Relaxed surfaces of MnAl2Si (P63/mmc)

Miller indices refer to the conventional cell with roughly a = 4.0 Å, c = 8.0 Å. A slab's termination, or an adsorbate's site, needn't be the most stable one. Unless it was free, the lattice is the bulk crystal's, which may come from another functional.

A (0001) slab (16 Al, 8 Mn and 8 Si atoms), relaxed in r2SCAN:
32
Lattice="4.0078 0 0 0 6.8572 0 0 0 28.8992" pbc="T T F"
Al 2.004 1.136 7.238
Al 0 4.565 7.238
Si 2.004 3.413 8.384
Si 0 6.842 8.384
Mn 0 2.286 8.482
Mn 2.004 5.714 8.482
Al 2.004 1.152 9.882
Al 0 4.581 9.882
Al 0 2.282 11.128
Al 2.004 5.711 11.128
Si 0 0.002 12.466
Mn 2.004 1.136 12.465
Si 2.004 3.43 12.466
Mn 0 4.564 12.465
Al 0 2.28 13.818
Al 2.004 5.709 13.818
Al 2.004 1.148 15.082
Al 0 4.577 15.082
Mn 0 2.293 16.434
Si 2.004 3.427 16.433
Mn 2.004 5.722 16.434
Si 0 6.856 16.433
Al 2.004 1.147 17.771
Al 0 4.575 17.771
Al 0 2.277 19.017
Al 2.004 5.705 19.017
Mn 2.004 1.143 20.417
Mn 0 4.571 20.417
Si 0 0.016 20.515
Si 2.004 3.444 20.515
Al 0 2.292 21.662
Al 2.004 5.721 21.662

A (10-10) slab (16 Al, 8 Mn and 8 Si atoms, net moment 1.4 μB), relaxed in r2SCAN:
32
Lattice="4.0078 0 0 0 7.9437 0 0 0 27.9897" pbc="T T F"
Si 0 1.986 7.119
Mn 2.004 1.986 8.212
Al 2.004 4.564 8.161
Al 2.004 7.351 8.161
Al 0 0.637 9.347
Al 0 3.335 9.347
Mn 0 5.958 9.284
Si 2.004 1.986 10.567
Si 2.004 5.958 10.586
Mn 0 1.986 11.683
Al 0 4.597 11.702
Al 0 7.319 11.702
Mn 2.004 5.958 12.846
Al 2.004 0.642 12.852
Al 2.004 3.33 12.852
Si 0 1.986 13.988
Si 0 5.958 14.001
Mn 2.004 1.986 15.144
Al 2.004 4.614 15.138
Al 2.004 7.301 15.138
Al 0 0.625 16.288
Al 0 3.347 16.288
Mn 0 5.958 16.306
Si 2.004 1.986 17.404
Si 2.004 5.958 17.423
Al 0 4.609 18.643
Al 0 7.307 18.643
Mn 0 1.986 18.706
Al 2.004 0.592 19.828
Al 2.004 3.38 19.828
Mn 2.004 5.958 19.777
Si 0 5.958 20.871

A (10-11) slab (32 Al, 16 Mn and 16 Si atoms), relaxed in r2SCAN with the first 26 atoms held:
64
Lattice="7.9425 0 0 2.0223 8.6646 0 0 0 26.4549" pbc="T T F"
Mn 3.94 4.542 10.839
Mn 7.912 4.542 10.839
Mn 5.951 8.641 11.374
Mn 9.922 8.641 11.374
Si 1.951 4.08 11.901
Si 5.922 4.08 11.901
Al 3.951 6.942 11.891
Al 7.922 6.942 11.891
Al 3.918 2.381 12.415
Al 7.889 2.381 12.415
Al 1.929 0.756 12.97
Al 5.9 0.756 12.97
Al 3.918 4.86 13.494
Al 7.889 4.86 13.494
Si 1.947 7.722 13.485
Si 5.918 7.722 13.485
Mn 1.918 3.161 14.011
Mn 5.889 3.161 14.011
Mn 3.929 7.26 14.546
Mn 7.9 7.26 14.546
Si 3.9 2.698 15.073
Si 7.871 2.698 15.073
Al 1.929 5.56 15.063
Al 5.9 5.56 15.063
Al 1.896 1 15.587
Al 5.867 1 15.587
Al 3.96 7.806 7.075
Al 7.932 7.806 7.075
Si 3.919 1.799 7.267
Si 7.891 1.799 7.267
Mn 1.971 6.044 7.405
Mn 5.942 6.044 7.405
Mn 1.93 1.387 8.195
Mn 5.902 1.387 8.195
Si 3.957 5.431 8.668
Si 7.928 5.431 8.668
Al 1.972 8.369 8.727
Al 5.943 8.369 8.727
Al 1.956 3.746 8.949
Al 5.927 3.746 8.949
Al 3.933 2.172 9.812
Al 7.904 2.172 9.812
Si 1.94 0.45 10.295
Si 5.911 0.45 10.295
Al 1.969 6.208 10.332
Al 5.94 6.208 10.332
Al 1.934 8.037 16.094
Al 5.905 8.037 16.094
Si 3.907 6.348 16.615
Si 7.878 6.348 16.615
Al 1.912 3.442 16.7
Al 5.883 3.442 16.7
Mn 3.898 1.724 17.258
Mn 7.87 1.724 17.258
Mn 1.914 5.849 17.813
Mn 5.885 5.849 17.813
Si 1.909 1.329 18.197
Si 5.88 1.329 18.197
Al 3.898 4.095 18.277
Al 7.869 4.095 18.277
Al 5.908 8.318 18.696
Al 9.879 8.318 18.696
Al 3.911 6.604 19.194
Al 7.883 6.604 19.194

A (11-20) slab (24 Al, 12 Mn and 12 Si atoms), relaxed in r2SCAN:
48
Lattice="6.8572 0 0 0 7.9437 0 0 0 24.2995" pbc="T T F"
Mn 2.401 1.986 6.9
Mn 4.456 5.958 6.9
Al 4.646 0.651 7.049
Al 4.646 3.321 7.049
Al 2.211 4.622 7.049
Al 2.211 7.293 7.049
Si 0.102 1.986 7.114
Si 6.755 5.958 7.114
Al 1.162 0.63 9.149
Si 3.476 1.986 9.124
Mn 5.784 1.986 9.123
Al 1.162 3.342 9.149
Al 5.695 4.602 9.149
Mn 1.073 5.958 9.123
Si 3.381 5.958 9.124
Al 5.695 7.314 9.149
Mn 2.29 1.986 11.097
Mn 4.567 5.958 11.097
Al 4.58 0.646 11.157
Si 6.839 1.986 11.189
Al 4.58 3.326 11.157
Al 2.277 4.618 11.157
Si 0.018 5.958 11.189
Al 2.277 7.297 11.157
Al 1.151 0.646 13.142
Si 3.411 1.986 13.111
Al 1.151 3.326 13.142
Al 5.706 4.618 13.142
Si 3.446 5.958 13.111
Al 5.706 7.297 13.142
Mn 5.719 1.986 13.202
Mn 1.138 5.958 13.202
Al 4.591 0.63 15.15
Si 0.047 1.986 15.176
Mn 2.355 1.986 15.177
Al 4.591 3.342 15.15
Al 2.267 4.602 15.15
Mn 4.502 5.958 15.177
Si 6.81 5.958 15.176
Al 2.267 7.314 15.15
Si 3.531 1.986 17.186
Si 3.326 5.958 17.186
Al 1.218 0.651 17.25
Al 1.218 3.321 17.25
Al 5.639 4.622 17.25
Al 5.639 7.293 17.25
Mn 5.83 1.986 17.4
Mn 1.027 5.958 17.4

A (10-12) slab (16 Al, 8 Mn and 8 Si atoms, net moment 3.7 μB), relaxed in r2SCAN:
32
Lattice="4.0078 0 0 0 10.494 0 0 0 23.7853" pbc="T T F"
Mn 2.004 2.016 6.974
Al 0 0.226 7.104
Al 2.004 4.668 7.85
Si 0 3.01 7.89
Si 2.004 8.178 8.045
Al 0 6.468 8.104
Al 2.004 0.135 8.829
Mn 0 8.848 8.819
Al 2.004 2.686 9.746
Mn 0 4.456 9.705
Si 0 10.438 10.54
Si 2.004 5.237 10.587
Al 0 6.971 10.646
Al 2.004 8.671 10.623
Mn 2.004 0.708 11.417
Al 0 2.487 11.436
Al 0 4.942 12.35
Mn 2.004 6.722 12.369
Al 0 0.458 13.139
Si 2.004 2.193 13.198
Si 0 7.486 13.245
Al 2.004 9.252 13.162
Al 2.004 4.743 14.039
Mn 0 2.973 14.081
Al 2.004 7.295 14.956
Mn 0 9.075 14.966
Al 0 0.961 15.681
Si 2.004 9.745 15.741
Al 2.004 2.762 15.935
Si 0 4.419 15.895
Al 0 7.204 16.681
Mn 2.004 5.413 16.811

A (20-21) slab (56 Al, 28 Mn and 28 Si atoms), relaxed in r2SCAN with the first 48 atoms held:
112
Lattice="7.9425 0 0 2.0223 16.2598 0 0 0 26.9679" pbc="T T F"
Al 1.969 14.659 11.089
Al 5.94 14.659 11.089
Si 1.951 5.085 11.368
Si 5.922 5.085 11.368
Al 3.951 10.532 11.376
Al 7.922 10.532 11.376
Mn 3.929 0.958 11.653
Mn 7.9 0.958 11.653
Mn 3.94 13.093 11.927
Mn 7.912 13.093 11.927
Al 3.918 3.519 12.204
Al 7.889 3.519 12.204
Si 1.947 8.966 12.211
Si 5.918 8.966 12.211
Al 3.951 15.652 12.491
Al 7.922 15.652 12.491
Al 3.918 6.161 12.779
Al 7.889 6.161 12.779
Al 1.929 2.034 13.066
Al 5.9 2.034 13.066
Si 1.951 12.846 13.059
Si 5.922 12.846 13.059
Mn 3.929 8.72 13.343
Mn 7.9 8.72 13.343
Mn 1.918 4.595 13.618
Mn 5.889 4.595 13.618
Si 3.896 0.468 13.902
Si 7.867 0.468 13.902
Al 3.918 11.281 13.895
Al 7.889 11.281 13.895
Al 1.929 7.154 14.181
Al 5.9 7.154 14.181
Al 3.918 13.923 14.47
Al 7.889 13.923 14.47
Si 3.9 4.348 14.749
Si 7.871 4.348 14.749
Al 1.929 9.795 14.757
Al 5.9 9.795 14.757
Mn 1.906 0.222 15.034
Mn 5.878 0.222 15.034
Mn 1.918 12.357 15.308
Mn 5.889 12.357 15.308
Al 1.896 2.783 15.585
Al 5.867 2.783 15.585
Si 3.896 8.23 15.592
Si 7.867 8.23 15.592
Al 1.929 14.915 15.872
Al 5.9 14.915 15.872
Si 3.948 2.012 7.253
Si 7.92 2.012 7.253
Al 3.99 15.629 7.589
Al 7.961 15.629 7.589
Mn 1.968 1.792 8.245
Mn 5.939 1.792 8.245
Mn 2.027 13.941 8.256
Mn 5.999 13.941 8.256
Al 1.952 4.307 8.73
Al 5.923 4.307 8.73
Si 3.961 9.658 8.947
Si 7.933 9.658 8.947
Al 3.946 0.23 9.09
Al 7.917 0.23 9.09
Al 1.968 6.967 9.336
Al 5.94 6.967 9.336
Al 3.941 2.852 9.648
Al 7.912 2.852 9.648
Si 3.996 13.543 9.618
Si 7.967 13.543 9.618
Mn 1.971 9.449 9.947
Mn 5.942 9.449 9.947
Mn 3.944 5.376 10.161
Mn 7.915 5.376 10.161
Al 1.982 11.931 10.23
Al 5.953 11.931 10.23
Si 1.951 1.255 10.481
Si 5.922 1.255 10.481
Al 3.956 7.895 10.79
Al 7.927 7.895 10.79
Al 1.905 5.406 16.21
Al 5.876 5.406 16.21
Al 3.883 1.288 16.394
Al 7.855 1.288 16.394
Si 3.905 12.085 16.494
Si 7.876 12.085 16.494
Mn 1.902 7.95 16.813
Mn 5.873 7.95 16.813
Mn 3.892 3.807 17.078
Mn 7.863 3.807 17.078
Si 3.912 15.993 17.243
Si 7.883 15.993 17.243
Al 1.908 10.519 17.319
Al 5.879 10.519 17.319
Al 3.891 6.399 17.616
Al 7.862 6.399 17.616
Al 1.913 13.163 17.884
Al 5.885 13.163 17.884
Si 1.903 3.618 18.086
Si 5.874 3.618 18.086
Al 3.897 9.076 18.237
Al 7.868 9.076 18.237
Mn 5.89 15.739 18.524
Mn 9.862 15.739 18.524
Mn 3.898 11.609 18.729
Mn 7.869 11.609 18.729
Al 3.883 2.062 18.889
Al 7.854 2.062 18.889
Al 3.901 14.05 19.345
Al 7.872 14.05 19.345
Al 1.89 0.461 19.729
Al 5.861 0.461 19.729
Si 1.91 11.384 19.717
Si 5.882 11.384 19.717

A (21-30) slab (32 Al, 16 Mn and 16 Si atoms, net moment 1.2 μB), relaxed in r2SCAN:
64
Lattice="7.9437 0 0 0 10.5485 0 0 0 24.7049" pbc="T T F"
Si 1.986 10.007 7.195
Mn 1.986 1.768 7.446
Al 4.626 1.553 7.552
Al 7.29 1.553 7.552
Mn 5.958 3.84 7.814
Al 0.623 3.925 7.941
Al 3.349 3.925 7.941
Si 5.958 6.087 8.421
Si 1.986 6.21 8.439
Al 4.595 8.404 8.731
Al 7.321 8.404 8.731
Mn 1.986 8.416 8.814
Mn 5.958 0.036 9.245
Al 0.633 0.066 9.31
Al 3.339 0.066 9.31
Si 1.986 2.347 9.815
Si 5.958 2.332 9.755
Mn 1.986 4.629 10.128
Al 4.601 4.629 10.2
Al 7.314 4.629 10.2
Mn 5.958 6.842 10.596
Al 0.636 6.92 10.567
Al 3.336 6.92 10.567
Si 1.986 9.121 11.046
Si 5.958 9.094 11.041
Mn 1.986 0.846 11.5
Al 4.61 0.849 11.486
Al 7.306 0.849 11.486
Mn 5.958 3.128 11.899
Al 0.634 3.124 11.952
Al 3.338 3.124 11.952
Si 1.986 5.389 12.318
Si 5.958 5.38 12.386
Mn 1.986 7.641 12.806
Al 4.606 7.645 12.753
Al 7.31 7.645 12.753
Al 0.638 9.921 13.218
Al 3.334 9.921 13.218
Mn 5.958 9.924 13.205
Si 5.958 1.648 13.659
Si 1.986 1.676 13.664
Al 4.608 3.849 14.138
Al 7.307 3.849 14.138
Mn 1.986 3.928 14.109
Al 0.63 6.14 14.505
Al 3.342 6.14 14.505
Mn 5.958 6.141 14.577
Si 1.986 8.438 14.95
Si 5.958 8.422 14.89
Al 4.605 0.155 15.395
Al 7.311 0.155 15.395
Mn 1.986 0.185 15.46
Mn 5.958 2.354 15.891
Al 0.623 2.366 15.974
Al 3.349 2.366 15.974
Si 5.958 4.56 16.266
Si 1.986 4.682 16.284
Al 4.595 6.844 16.764
Al 7.321 6.844 16.764
Mn 1.986 6.93 16.891
Al 0.654 9.217 17.153
Al 3.318 9.217 17.153
Mn 5.958 9.001 17.259
Si 5.958 0.762 17.51

A (20-23) slab (64 Al, 32 Mn and 32 Si atoms), relaxed in r2SCAN with the first 48 atoms held:
128
Lattice="7.9425 0 0 -1.8756 18.9779 0 0 0 26.1123" pbc="T T F"
Si 0.002 11.637 11.262
Si 3.973 11.637 11.262
Al -0.053 3.597 11.516
Al 3.918 3.597 11.516
Al 1.969 9.876 11.485
Al 5.94 9.876 11.485
Mn 0.031 16.222 11.505
Mn 4.002 16.222 11.505
Mn 1.918 1.835 11.741
Mn 5.889 1.835 11.741
Al 2.002 14.46 11.731
Al 5.973 14.46 11.731
Al -0.02 8.181 11.761
Al 3.951 8.181 11.761
Si 1.947 6.421 11.984
Si 5.918 6.421 11.984
Si -0.071 1.202 12.71
Si 3.9 1.202 12.71
Al 0.02 18.419 12.933
Al 3.991 18.419 12.933
Mn -0.043 5.787 12.954
Mn 3.929 5.787 12.954
Al 1.969 12.14 12.964
Al 5.94 12.14 12.964
Al 1.929 4.025 13.179
Al 5.9 4.025 13.179
Mn -0.031 10.378 13.189
Mn 3.94 10.378 13.189
Al 2.002 16.724 13.209
Al 5.973 16.724 13.209
Si -0.002 14.963 13.432
Si 3.969 14.963 13.432
Si 1.951 9.744 14.159
Si 5.922 9.744 14.159
Al 1.896 1.705 14.412
Al 5.867 1.705 14.412
Al -0.053 7.984 14.382
Al 3.918 7.984 14.382
Mn 1.98 14.33 14.402
Mn 5.951 14.33 14.402
Al -0.02 12.568 14.627
Al 3.951 12.568 14.627
Mn 1.992 18.921 14.637
Mn 5.963 18.921 14.637
Al 1.929 6.289 14.658
Al 5.9 6.289 14.658
Si -0.075 4.528 14.881
Si 3.896 4.528 14.881
Al 2.006 16.093 7.125
Al 5.978 16.093 7.125
Mn 0.016 14.333 7.196
Mn 3.987 14.333 7.196
Al 1.925 3.281 7.271
Al 5.897 3.281 7.271
Al -0.074 1.516 7.479
Al 3.898 1.516 7.479
Si 0.028 18.775 7.708
Si 3.999 18.775 7.708
Si 2.003 13.527 8.236
Si 5.974 13.527 8.236
Al -0.004 11.82 8.421
Al 3.967 11.82 8.421
Al 1.945 5.593 8.596
Al 5.916 5.593 8.596
Mn 2.009 18.233 8.568
Mn 5.98 18.233 8.568
Mn -0.046 3.789 8.758
Mn 3.925 3.789 8.758
Al 0.022 16.442 8.808
Al 3.994 16.442 8.808
Al 1.959 10.014 8.889
Al 5.931 10.014 8.889
Si -0.037 8.289 9.121
Si 3.935 8.289 9.121
Si 1.932 3.086 9.858
Si 5.904 3.086 9.858
Mn 1.946 7.732 9.997
Mn 5.917 7.732 9.997
Al 0.025 14.062 10.047
Al 3.996 14.062 10.047
Al -0.07 1.333 10.089
Al 3.901 1.333 10.089
Mn 1.992 12.28 10.234
Mn 5.963 12.28 10.234
Al -0.041 5.961 10.261
Al 3.93 5.961 10.261
Al 0.036 18.619 10.334
Al 4.008 18.619 10.334
Si 2.015 16.881 10.505
Si 5.987 16.881 10.505
Si -0.001 18.269 15.631
Si 3.971 18.269 15.631
Al 1.974 16.494 15.81
Al 5.945 16.494 15.81
Mn 1.907 3.873 15.904
Mn 5.878 3.873 15.904
Al -0.027 10.174 15.869
Al 3.944 10.174 15.869
Al -0.099 2.118 16.09
Al 3.873 2.118 16.09
Mn 1.957 8.395 16.118
Mn 5.928 8.395 16.118
Si 1.95 13.077 16.389
Si 5.922 13.077 16.389
Al -0.02 14.789 16.39
Al 3.951 14.789 16.39
Si -0.035 7.849 17.008
Si 3.937 7.849 17.008
Al 1.936 6.134 17.247
Al 5.907 6.134 17.247
Al 1.979 18.732 17.309
Al 5.95 18.732 17.309
Mn -0.044 12.259 17.509
Mn 3.927 12.259 17.509
Mn -0.014 16.993 17.536
Mn 3.958 16.993 17.536
Al 1.954 10.511 17.564
Al 5.925 10.511 17.564
Al -0.083 4.344 17.72
Al 3.889 4.344 17.72
Si 1.859 2.646 17.91
Si 5.83 2.646 17.91
Si 1.976 16.427 18.377
Si 5.947 16.427 18.377
Al 1.865 0.037 19.018
Al 5.837 0.037 19.018
Mn -0.133 1.845 18.988
Mn 3.838 1.845 18.988

A (10-11) slab (64 Al, 32 Mn and 32 Si atoms), relaxed in r2SCAN:
128
Lattice="7.9425 0 0 -3.8979 17.3291 0 0 0 27.5247" pbc="T T F"
Al 1.913 3.862 7.267
Al 5.884 3.862 7.267
Al -0.082 2.159 7.776
Al 3.889 2.159 7.776
Al -0.009 15.125 8.116
Al 3.963 15.125 8.116
Al 1.93 6.385 8.157
Al 5.902 6.385 8.157
Si 1.898 0.504 8.277
Si 5.869 0.504 8.277
Si -0.054 9.054 8.306
Si 3.917 9.054 8.306
Mn -1.986 13.391 8.436
Mn 1.986 13.391 8.436
Mn -0.066 4.593 8.638
Mn 3.905 4.593 8.638
Mn 3.88 0.114 9.208
Mn 7.851 0.114 9.208
Mn 1.928 8.645 9.229
Mn 5.9 8.645 9.229
Si -0.008 12.757 9.679
Si 3.964 12.757 9.679
Al -0.053 6.966 9.769
Al 3.918 6.966 9.769
Al -1.999 15.707 9.751
Al 1.972 15.707 9.751
Si 1.918 4.105 9.855
Si 5.889 4.105 9.855
Al -2.014 11.041 9.944
Al 1.957 11.041 9.944
Al -0.081 2.422 10.379
Al 3.89 2.422 10.379
Al 1.902 0.79 10.887
Al 5.873 0.79 10.887
Al -0.039 9.459 10.851
Al 3.932 9.459 10.851
Si 1.935 7.742 11.341
Si 5.906 7.742 11.341
Si -0.014 16.434 11.329
Si 3.957 16.434 11.329
Al -0.066 4.885 11.435
Al 3.905 4.885 11.435
Al -2.005 13.524 11.375
Al 1.966 13.524 11.375
Mn -0.036 11.873 11.848
Mn 3.935 11.873 11.848
Mn 1.904 3.189 11.924
Mn 5.875 3.189 11.924
Mn -0.051 7.272 12.436
Mn 3.921 7.272 12.436
Mn -1.998 15.937 12.423
Mn 1.973 15.937 12.423
Si -0.083 2.707 12.988
Si 3.888 2.707 12.988
Al 1.921 5.573 12.985
Al 5.892 5.573 12.985
Si -2.021 11.353 12.954
Si 1.95 11.353 12.954
Al -0.024 14.241 12.958
Al 3.948 14.241 12.958
Al 1.895 1.002 13.491
Al 5.867 1.002 13.491
Al -0.052 9.668 13.484
Al 3.919 9.668 13.484
Al 1.929 8.037 14.033
Al 5.9 8.037 14.033
Al -0.021 16.7 14.041
Al 3.95 16.7 14.041
Al 1.903 3.466 14.539
Al 5.875 3.466 14.539
Si -0.064 6.332 14.537
Si 3.907 6.332 14.537
Al -0.05 12.127 14.567
Al 3.921 12.127 14.567
Si -2.023 15.014 14.57
Si 1.948 15.014 14.57
Mn -0.096 1.766 15.088
Mn 3.875 1.766 15.088
Mn -2.047 10.43 15.101
Mn 1.925 10.43 15.101
Mn 1.92 5.85 15.601
Mn 5.892 5.85 15.601
Mn -0.037 14.495 15.677
Mn 3.934 14.495 15.677
Al -0.081 4.153 16.09
Al 3.891 4.153 16.09
Al -2.039 12.844 16.149
Al 1.932 12.844 16.149
Si 1.89 1.296 16.184
Si 5.861 1.296 16.184
Si -0.059 9.934 16.195
Si 3.912 9.934 16.195
Al 1.923 8.249 16.638
Al 5.894 8.249 16.638
Al -0.035 16.908 16.673
Al 3.937 16.908 16.673
Al -0.066 6.617 17.146
Al 3.905 6.617 17.146
Al -2.03 15.327 17.58
Al 1.941 15.327 17.58
Si 1.907 4.933 17.67
Si 5.878 4.933 17.67
Al -0.093 2.072 17.755
Al 3.878 2.072 17.755
Al -2.045 10.661 17.773
Al 1.926 10.661 17.773
Si -0.066 13.611 17.845
Si 3.905 13.611 17.845
Mn 1.896 0.393 18.296
Mn 5.868 0.393 18.296
Mn -0.055 8.924 18.316
Mn 3.916 8.924 18.316
Mn -0.081 4.445 18.887
Mn 3.89 4.445 18.887
Mn -2.059 12.976 19.088
Mn 1.912 12.976 19.088
Si 1.927 8.535 19.248
Si 5.898 8.535 19.248
Si -0.019 17.313 19.219
Si 3.952 17.313 19.219
Al 1.894 2.653 19.368
Al 5.865 2.653 19.368
Al -0.065 11.243 19.409
Al 3.907 11.243 19.409
Al -0.065 6.879 19.749
Al 3.906 6.879 19.749
Al 1.911 5.176 20.258
Al 5.883 5.176 20.258
